Relaxed structures: P21/m HfSe3(001) on Ibam SiSe2(110)

5 cells of HfSe3(001) on 3 of SiSe2(110), with [1-10] along [1-11]; the film is strained by +3.2% and −3.5% in the plane and +0.0% along its normal. The learned potential PET-MAD placed the film on the substrate, for up to three pairs of terminations. DFT then relaxed up to 6 Å on each side of the interface, with the rest of the substrate held and the rest of the film rigid, and the same atoms of each slab alone.

The strained slab of P21/m HfSe3(001) alone (30 Hf and 90 Se atoms), relaxed in r2SCAN+rVV10:
120
Lattice="2.9254 5.68 0 -14.6269 5.68 0 0 0 38.4" pbc="T T F"
Se 0.467 1.207 6.728
Se -5.969 2.343 6.728
Se -3.352 3.49 6.672
Se -9.787 4.626 6.672
Se -1.288 4.615 6.728
Se -7.724 5.751 6.728
Se 1.329 5.762 6.672
Se -5.107 6.898 6.672
Se -11.543 8.034 6.672
Se -9.479 9.159 6.728
Hf -1.458 2.342 8.29
Hf -7.894 3.478 8.29
Hf -3.214 5.75 8.29
Hf -9.65 6.886 8.29
Hf -11.405 10.294 8.29
Se 0.883 3.479 9.325
Se -5.553 4.615 9.325
Se -11.989 5.751 9.325
Se -0.872 6.887 9.325
Se -7.308 8.023 9.325
Se -0.581 0.637 10.237
Se -2.336 4.045 10.236
Se -8.772 5.181 10.237
Se -4.092 7.453 10.237
Se -10.527 8.589 10.237
Hf -4.676 2.911 11.274
Hf 0.005 5.183 11.274
Hf -6.431 6.319 11.274
Hf -12.867 7.455 11.274
Hf -8.186 9.727 11.274
Se -2.785 1.808 12.871
Se -0.131 2.871 12.861
Se -6.566 4.007 12.861
Se 1.896 4.08 12.871
Se -13.002 5.143 12.861
Se -4.54 5.216 12.871
Se -1.886 6.279 12.861
Se -10.976 6.352 12.871
Se -8.322 7.415 12.861
Se -6.295 8.624 12.871
Se -0.495 0.545 16.095
Se -4.927 2.92 16.132
Se -2.25 3.953 16.095
Se -8.686 5.089 16.095
Se -0.246 5.192 16.132
Se -6.682 6.328 16.132
Se -4.005 7.361 16.095
Se -13.118 7.464 16.132
Se -10.441 8.497 16.095
Se -8.437 9.736 16.132
Hf -0.384 2.863 17.715
Hf -6.82 3.999 17.715
Hf -2.139 6.271 17.715
Hf -8.575 7.407 17.715
Hf -10.331 10.815 17.715
Se -2.725 1.728 18.743
Se 1.955 4 18.743
Se -4.48 5.136 18.743
Se -10.916 6.272 18.743
Se -6.236 8.544 18.743
Se 0.491 1.158 19.66
Se -1.264 4.566 19.66
Se -7.7 5.702 19.66
Se -3.019 7.974 19.66
Se -9.455 9.111 19.66
Hf -3.604 3.432 20.693
Hf -10.04 4.568 20.693
Hf 1.076 5.704 20.693
Hf -5.359 6.84 20.693
Hf -11.795 7.976 20.693
Se -1.713 2.328 22.291
Se 0.941 3.391 22.28
Se -8.149 3.464 22.291
Se -5.495 4.527 22.28
Se -11.931 5.663 22.28
Se -3.468 5.736 22.291
Se -0.814 6.799 22.28
Se -9.904 6.872 22.291
Se -7.25 7.935 22.28
Se -11.659 10.28 22.291
Se -1.178 4.473 25.515
Se -7.614 5.609 25.515
Se -14.05 6.745 25.515
Se -2.933 7.881 25.515
Se -9.369 9.017 25.515
Se -3.855 3.44 25.551
Se -10.291 4.576 25.551
Se 0.825 5.712 25.551
Se -5.611 6.848 25.551
Se -12.046 7.984 25.551
Hf 0.687 3.383 27.134
Hf -5.749 4.519 27.134
Hf -12.184 5.655 27.134
Hf -1.068 6.791 27.134
Hf -7.504 7.927 27.134
Se -1.65 2.25 28.169
Se -8.086 3.386 28.169
Se -3.405 5.658 28.169
Se -9.841 6.794 28.169
Se -11.596 10.202 28.169
Se -4.868 2.817 29.076
Se -0.188 5.089 29.076
Se -6.623 6.225 29.076
Se -13.059 7.361 29.076
Se -8.379 9.633 29.076
Hf -0.767 0.542 30.128
Hf -2.522 3.95 30.128
Hf -8.958 5.087 30.128
Hf -4.277 7.359 30.128
Hf -10.713 8.495 30.128
Se -2.693 1.691 31.685
Se -0.608 2.803 31.715
Se -7.044 3.939 31.715
Se 1.988 3.963 31.685
Se -4.448 5.099 31.685
Se -10.884 6.235 31.685
Se -2.363 6.211 31.715
Se -8.799 7.347 31.715
Se -6.203 8.507 31.685
Se -10.554 10.755 31.715
